Relaxed surfaces of Y4Pt9Al24 (C2/m)

Miller indices refer to the conventional cell with roughly a = 7.5 Å, b = 12.9 Å, c = 13.8 Å, beta = 111.1°. A slab's termination, or an adsorbate's site, needn't be the most stable one. Unless it was free, the lattice is the bulk crystal's, which may come from another functional.

A (001) slab with CO added as an adsorbate (Al24COPt9Y4), relaxed in r2SCAN with the first 23 atoms held:
39
Lattice="7.4901 0 0 -3.7346 6.4926 0 0 0 26.671" pbc="T T F"
Al 6.241 2.164 6.565
Al -1.236 6.489 6.565
Al 2.501 4.323 6.762
Pt 4.967 0.038 7.423
Pt 1.225 2.119 7.422
Pt -2.444 4.324 7.423
Al 3.742 2.173 7.701
Al 0.018 4.328 7.701
Al 3.746 6.476 7.693
Y 2.469 0.005 9.682
Y -1.227 2.143 9.682
Al 1.742 3.012 9.68
Al 4.042 4.341 9.7
Al 1.748 5.668 9.7
Al 3.737 2.176 11.372
Al 0.022 4.324 11.372
Al 3.744 6.473 11.488
Pt 4.927 0.03 12.086
Pt 1.248 2.158 12.086
Pt -2.431 4.286 12.086
Al 2.508 4.337 12.683
Al 6.249 2.141 12.799
Al -1.26 6.485 12.799
Al 0.751 1.308 14.483
Y 3.724 2.17 14.481
Y 0.02 4.311 14.527
Al 4.506 5.141 14.464
Al 2.206 6.467 14.467
Al 6.24 2.142 16.457
Al 2.502 4.33 16.475
Al -1.258 6.48 16.453
Pt 1.269 2.194 16.74
Pt 5.014 4.276 16.736
Pt 1.203 6.486 16.737
Al 3.749 6.485 17.38
Al 3.741 2.152 17.587
Al -0.005 4.319 17.647
C 0.006 4.318 19.638
O 0.014 4.319 20.775

A (001) slab with CO added as an adsorbate (Al24COPt9Y4), relaxed in r2SCAN with the first 23 atoms held:
39
Lattice="7.4901 0 0 -3.7346 6.4926 0 0 0 26.671" pbc="T T F"
Al 6.241 2.164 6.565
Al -1.236 6.489 6.565
Al 2.501 4.323 6.762
Pt 4.967 0.038 7.423
Pt 1.225 2.119 7.422
Pt -2.444 4.324 7.423
Al 3.742 2.173 7.701
Al 0.018 4.328 7.701
Al 3.746 6.476 7.693
Y 2.469 0.005 9.682
Y -1.227 2.143 9.682
Al 1.742 3.012 9.68
Al 4.042 4.341 9.7
Al 1.748 5.668 9.7
Al 3.737 2.176 11.372
Al 0.022 4.324 11.372
Al 3.744 6.473 11.488
Pt 4.927 0.03 12.086
Pt 1.248 2.158 12.086
Pt -2.431 4.286 12.086
Al 2.508 4.337 12.683
Al 6.249 2.141 12.799
Al -1.26 6.485 12.799
Al 4.495 5.15 14.412
Al 0.789 1.299 14.48
Y 3.73 2.176 14.541
Y 0.008 4.309 14.535
Al 2.195 6.446 14.464
Al 6.266 2.088 16.255
Al -1.234 6.463 16.439
Al 2.497 4.308 16.453
Pt -2.455 4.271 16.687
Pt 1.292 2.179 16.763
Pt 1.214 6.455 16.762
Al 7.483 0.01 17.337
Al 3.771 2.061 17.814
Al 0.011 4.218 17.752
C 5.224 3.312 18.517
O -1.215 3.518 19.175
